Relaxed crystal structures

CdBeO2 (I-42d), relaxed in r2SCANh:
{"group": "I-42d", "cell": {"a": 4.636, "c": 7.649}, "sites": [["Cd", "4a", 0, 0, 0], ["Be", "4b", 0, 0, 0.5], ["O", "8d", 0.3489, 0.25, 0.125]]}

Cd7Be8SnO16 (I-4), relaxed in r2SCANh:
{"group": "I-4", "cell": {"a": 6.581, "c": 15.407}, "sites": [["Cd", "2a", 0, 0, 0], ["Cd", "2b", 0, 0, 0.5], ["Cd", "2c", 0, 0.5, 0.25], ["Cd", "8g", 0.2472, 0.2515, 0.1231], ["Be", "4e", 0, 0, 0.2492], ["Be", "4f", 0, 0.5, 0.5012], ["Be", "8g", 0.2474, 0.2516, 0.3766], ["Sn", "2d", 0, 0.5, 0.75], ["O", "8g", 0.0492, 0.2006, 0.3125], ["O", "8g", 0.0504, 0.1943, 0.8159], ["O", "8g", 0.0502, 0.6986, 0.0607], ["O", "8g", 0.0499, 0.7019, 0.5626]]}

HgCd8Be7O16 (I-4), relaxed in r2SCANh:
{"group": "I-4", "cell": {"a": 6.587, "c": 16.16}, "sites": [["Hg", "2a", 0, 0, 0], ["Cd", "4e", 0, 0, 0.2274], ["Cd", "4f", 0, 0.5, 0.0006], ["Cd", "8g", 0.2141, 0.2369, 0.3643], ["Be", "2b", 0, 0, 0.5], ["Be", "2c", 0, 0.5, 0.25], ["Be", "2d", 0, 0.5, 0.75], ["Be", "8g", 0.2336, 0.2471, 0.6334], ["O", "8g", 0.0308, 0.7515, 0.9113], ["O", "8g", 0.0458, 0.2803, 0.6985], ["O", "8g", 0.055, 0.3102, 0.1861], ["O", "8g", 0.0624, 0.8015, 0.4392]]}

Cd8Be8O15Se (C2), relaxed in r2SCANh:
{"group": "C2", "cell": {"a": 9.501, "b": 9.443, "c": 8.892, "beta": 119.78}, "sites": [["Cd", "4c", 0.0464, 0, 0.3306], ["Cd", "4c", 0.0459, 0.2772, 0.8582], ["Cd", "4c", 0.0725, 0.5275, 0.3829], ["Cd", "4c", 0.0964, 0.7726, 0.9115], ["Be", "4c", 0.1824, 0.5238, 0.1218], ["Be", "4c", 0.1863, 0.0328, 0.1176], ["Be", "4c", 0.1869, 0.7755, 0.6274], ["Be", "4c", 0.2322, 0.2894, 0.6592], ["O", "2a", 0, 0.4505, 0], ["O", "2a", 0, 0.9554, 0], ["O", "2b", 0, 0.7007, 0.5], ["O", "4c", 0.1446, 0.6619, 0.2262], ["O", "4c", 0.1799, 0.1524, 0.2487], ["O", "4c", 0.1851, 0.4073, 0.7647], ["O", "4c", 0.1904, 0.8947, 0.7635], ["O", "4c", 0.2338, 0.1012, 0.981], ["O", "4c", 0.2407, 0.8563, 0.4932], ["Se", "2b", 0, 0.1856, 0.5]]}

PbCd7Be8O16 (I-4), relaxed in r2SCANh:
{"group": "I-4", "cell": {"a": 6.621, "c": 15.284}, "sites": [["Pb", "2a", 0, 0, 0], ["Cd", "2b", 0, 0, 0.5], ["Cd", "2c", 0, 0.5, 0.25], ["Cd", "2d", 0, 0.5, 0.75], ["Cd", "8g", 0.2437, 0.2451, 0.3721], ["Be", "4e", 0, 0, 0.2471], ["Be", "4f", 0, 0.5, 0.0036], ["Be", "8g", 0.2475, 0.7523, 0.3728], ["O", "8g", 0.0479, 0.7968, 0.8138], ["O", "8g", 0.0493, 0.3119, 0.0702], ["O", "8g", 0.0501, 0.2993, 0.5613], ["O", "8g", 0.0516, 0.8033, 0.3089]]}

Cd8Be8O15S (C2), relaxed in r2SCANh:
{"group": "C2", "cell": {"a": 9.446, "b": 9.395, "c": 8.907, "beta": 120}, "sites": [["Cd", "4c", 0.0486, 0, 0.861], ["Cd", "4c", 0.0501, 0.7283, 0.3418], ["Cd", "4c", 0.0684, 0.25, 0.3798], ["Cd", "4c", 0.0906, 0.4969, 0.9045], ["Be", "4c", 0.1832, 0.248, 0.1227], ["Be", "4c", 0.186, 0.7547, 0.1189], ["Be", "4c", 0.1872, 0.4987, 0.6269], ["Be", "4c", 0.2244, 0.0101, 0.6529], ["O", "2a", 0, 0.1738, 0], ["O", "2a", 0, 0.6777, 0], ["O", "2b", 0, 0.4244, 0.5], ["O", "4c", 0.1497, 0.3833, 0.2305], ["O", "4c", 0.1788, 0.8752, 0.2493], ["O", "4c", 0.1824, 0.1298, 0.7613], ["O", "4c", 0.1875, 0.6195, 0.7605], ["O", "4c", 0.2366, 0.8249, 0.9845], ["O", "4c", 0.2434, 0.5788, 0.4952], ["S", "2b", 0, 0.9108, 0.5]]}

Cd8ZnBe7O16 (I-4), relaxed in r2SCANh:
{"group": "I-4", "cell": {"a": 6.592, "c": 15.7}, "sites": [["Cd", "4e", 0, 0, 0.2361], ["Cd", "4f", 0, 0.5, 0.0035], ["Cd", "8g", 0.2323, 0.2388, 0.3692], ["Zn", "2a", 0, 0, 0], ["Be", "2b", 0, 0, 0.5], ["Be", "2c", 0, 0.5, 0.25], ["Be", "2d", 0, 0.5, 0.75], ["Be", "8g", 0.2403, 0.248, 0.6294], ["O", "8g", 0.0401, 0.7714, 0.9244], ["O", "8g", 0.0491, 0.2889, 0.6944], ["O", "8g", 0.0504, 0.3054, 0.1859], ["O", "8g", 0.0558, 0.8019, 0.438]]}

MgCd7Be8O16 (I-4), relaxed in r2SCANh:
{"group": "I-4", "cell": {"a": 6.508, "c": 15.286}, "sites": [["Mg", "2a", 0, 0, 0], ["Cd", "2b", 0, 0, 0.5], ["Cd", "2c", 0, 0.5, 0.25], ["Cd", "2d", 0, 0.5, 0.75], ["Cd", "8g", 0.2462, 0.2474, 0.1234], ["Be", "4e", 0, 0, 0.2521], ["Be", "4f", 0, 0.5, 0.5018], ["Be", "8g", 0.2471, 0.2477, 0.877], ["O", "8g", 0.0481, 0.7004, 0.5631], ["O", "8g", 0.0482, 0.718, 0.0557], ["O", "8g", 0.0488, 0.2035, 0.3153], ["O", "8g", 0.0504, 0.1988, 0.8115]]}

CaCd7Be8O16 (I-4), relaxed in r2SCANh:
{"group": "I-4", "cell": {"a": 6.609, "c": 15.067}, "sites": [["Ca", "2a", 0, 0, 0], ["Cd", "2b", 0, 0, 0.5], ["Cd", "2c", 0, 0.5, 0.25], ["Cd", "2d", 0, 0.5, 0.75], ["Cd", "8g", 0.2433, 0.2475, 0.3741], ["Be", "4e", 0, 0, 0.2475], ["Be", "4f", 0, 0.5, 0.0021], ["Be", "8g", 0.249, 0.7496, 0.3749], ["O", "8g", 0.0465, 0.7988, 0.8149], ["O", "8g", 0.0481, 0.3017, 0.0642], ["O", "8g", 0.0496, 0.2986, 0.562], ["O", "8g", 0.0519, 0.801, 0.3102]]}

Cd7Be8SnO16 (I-4), no spin, relaxed in r2SCANh:
{"group": "I-4", "cell": {"a": 6.581, "c": 15.405}, "sites": [["Cd", "2a", 0, 0, 0], ["Cd", "2b", 0, 0, 0.5], ["Cd", "2c", 0, 0.5, 0.25], ["Cd", "8g", 0.2471, 0.2515, 0.1231], ["Be", "4e", 0, 0, 0.2492], ["Be", "4f", 0, 0.5, 0.5012], ["Be", "8g", 0.2474, 0.2516, 0.3766], ["Sn", "2d", 0, 0.5, 0.75], ["O", "8g", 0.0492, 0.2006, 0.3125], ["O", "8g", 0.0504, 0.1943, 0.8159], ["O", "8g", 0.0502, 0.6986, 0.0607], ["O", "8g", 0.0499, 0.7019, 0.5626]]}
